Relaxed structures: R-3m CdCl2(0001) on P-3m1 SrMg2As2(0001)

4 cells of CdCl2(0001) on 3 of SrMg2As2(0001), with [11-20] along [1-100]; the film is strained by −0.7% and −0.7% in the plane and +1.0% along its normal. The learned potential PET-MAD placed the film on the substrate, for up to three pairs of terminations. DFT then relaxed up to 6 Å on each side of the interface, with the rest of the substrate held and the rest of the film rigid, and the same atoms of each slab alone.

The interface (18 As, 16 Cd, 32 Cl, 18 Mg and 9 Sr atoms), relaxed in r2SCAN+rVV10:
93
Lattice="0 7.6245 0 -6.603 -3.8122 0 0 0 57.6" pbc="T T F"
Mg -4.406 -2.538 7.172
Mg -2.205 1.274 7.172
Mg -0.004 5.087 7.172
As -2.204 -1.269 7.758
As -4.405 2.544 7.758
As -0.003 2.544 7.758
Sr -6.602 -3.808 9.769
Sr -4.401 0.004 9.769
Sr -2.2 3.816 9.769
As -4.402 -2.542 11.688
As -2.201 1.271 11.688
As 0 5.083 11.688
Mg -2.201 -1.271 12.495
Mg -4.402 2.541 12.495
Mg 0 2.542 12.495
Mg -4.402 -2.542 14.393
Mg -2.201 1.271 14.393
Mg 0 5.083 14.393
As -2.201 -1.271 15.2
As -4.402 2.541 15.2
As 0 2.542 15.2
Sr -4.402 0 17.138
Sr 0 0 17.138
Sr -2.201 3.812 17.138
As -4.402 -2.542 19.077
As -2.201 1.271 19.077
As 0 5.083 19.077
Mg -2.201 -1.271 19.883
Mg -4.402 2.541 19.883
Mg 0 2.542 19.883
Mg -4.402 -2.542 21.782
Mg -2.201 1.271 21.782
Mg 0 5.083 21.782
As -4.401 2.541 22.585
As 0.001 2.542 22.582
As -2.201 6.353 22.581
Sr -4.399 -0.005 24.513
Sr -0.004 0.001 24.509
Sr -2.195 3.812 24.513
As -2.188 1.262 26.503
As -4.405 5.08 26.486
As -0.001 5.087 26.497
Mg -6.588 -1.261 27.137
Mg -4.404 2.542 27.094
Mg -2.206 6.335 27.141
Cl -5.948 -0.442 30.029
Cl -2.617 5.398 30.022
Cl -2.671 1.572 30.128
Cl -5.909 3.463 30.052
Cd -0.421 5.352 31.438
Cd -3.736 -0.362 31.536
Cd -0.444 1.529 31.563
Cd -3.741 3.457 31.569
Cl -4.821 -2.265 32.982
Cl -1.522 -0.385 32.964
Cl -4.881 1.518 32.964
Cl -1.519 3.486 32.957
Cl -3.735 -0.363 35.919
Cl -0.433 1.543 35.919
Cl -3.735 3.449 35.919
Cl -0.433 5.355 35.919
Cd -4.835 -2.269 37.372
Cd -1.534 -0.363 37.372
Cd -4.835 1.543 37.372
Cd -1.534 3.449 37.372
Cl -5.936 -0.363 38.826
Cl -2.634 1.543 38.826
Cl -5.936 3.449 38.826
Cl -2.634 5.355 38.826
Cl -4.835 -2.269 41.768
Cl -1.534 -0.363 41.768
Cl -4.835 1.543 41.768
Cl -1.534 3.449 41.768
Cd -5.936 -0.363 43.222
Cd -2.634 1.543 43.222
Cd -5.936 3.449 43.222
Cd -2.634 5.355 43.222
Cl -3.735 -0.363 44.675
Cl -0.433 1.543 44.675
Cl -3.735 3.449 44.675
Cl -0.433 5.355 44.675
Cl -5.936 -0.364 47.619
Cl -2.634 1.543 47.619
Cl -5.936 3.449 47.619
Cl -2.634 5.355 47.619
Cd -3.737 -0.365 49.069
Cd -0.435 1.541 49.069
Cd -3.737 3.447 49.069
Cd -0.435 5.353 49.069
Cl -4.839 -2.273 50.525
Cl -1.537 -0.367 50.525
Cl -4.839 1.54 50.525
Cl -1.537 3.446 50.525

The strained slab of R-3m CdCl2(0001) alone (16 Cd and 32 Cl atoms), relaxed in r2SCAN+rVV10:
48
Lattice="0 7.6245 0 -6.603 -3.8122 0 0 0 33.6" pbc="T T F"
Cl -5.938 -0.361 6.563
Cl -2.63 1.542 6.559
Cl -5.936 3.449 6.561
Cl -2.629 5.36 6.563
Cd -3.732 -0.362 8.021
Cd -0.43 1.544 8.022
Cd -3.735 3.45 8.007
Cd -0.43 5.357 8.027
Cl -4.83 -2.268 9.465
Cl -1.532 -0.363 9.474
Cl -4.83 1.544 9.47
Cl -1.535 3.449 9.468
Cl -3.729 -0.363 12.435
Cl -0.428 1.543 12.435
Cl -3.729 3.45 12.435
Cl -0.428 5.356 12.435
Cd -4.83 -2.269 13.888
Cd -1.528 -0.363 13.888
Cd -4.83 1.543 13.888
Cd -1.528 3.45 13.888
Cl -5.93 -0.363 15.342
Cl -2.629 1.543 15.342
Cl -5.93 3.45 15.342
Cl -2.629 5.356 15.342
Cl -4.83 -2.269 18.284
Cl -1.528 -0.363 18.284
Cl -4.83 1.543 18.284
Cl -1.528 3.45 18.284
Cd -5.93 -0.363 19.737
Cd -2.629 1.543 19.737
Cd -5.93 3.45 19.737
Cd -2.629 5.356 19.737
Cl -3.729 -0.363 21.191
Cl -0.428 1.543 21.191
Cl -3.729 3.45 21.191
Cl -0.428 5.356 21.191
Cl -5.931 -0.363 24.135
Cl -2.629 1.543 24.135
Cl -5.931 3.449 24.135
Cl -2.629 5.355 24.135
Cd -3.731 -0.365 25.585
Cd -0.43 1.541 25.585
Cd -3.731 3.447 25.585
Cd -0.43 5.353 25.585
Cl -4.833 -2.272 27.041
Cl -1.532 -0.366 27.041
Cl -4.833 1.54 27.041
Cl -1.532 3.446 27.041
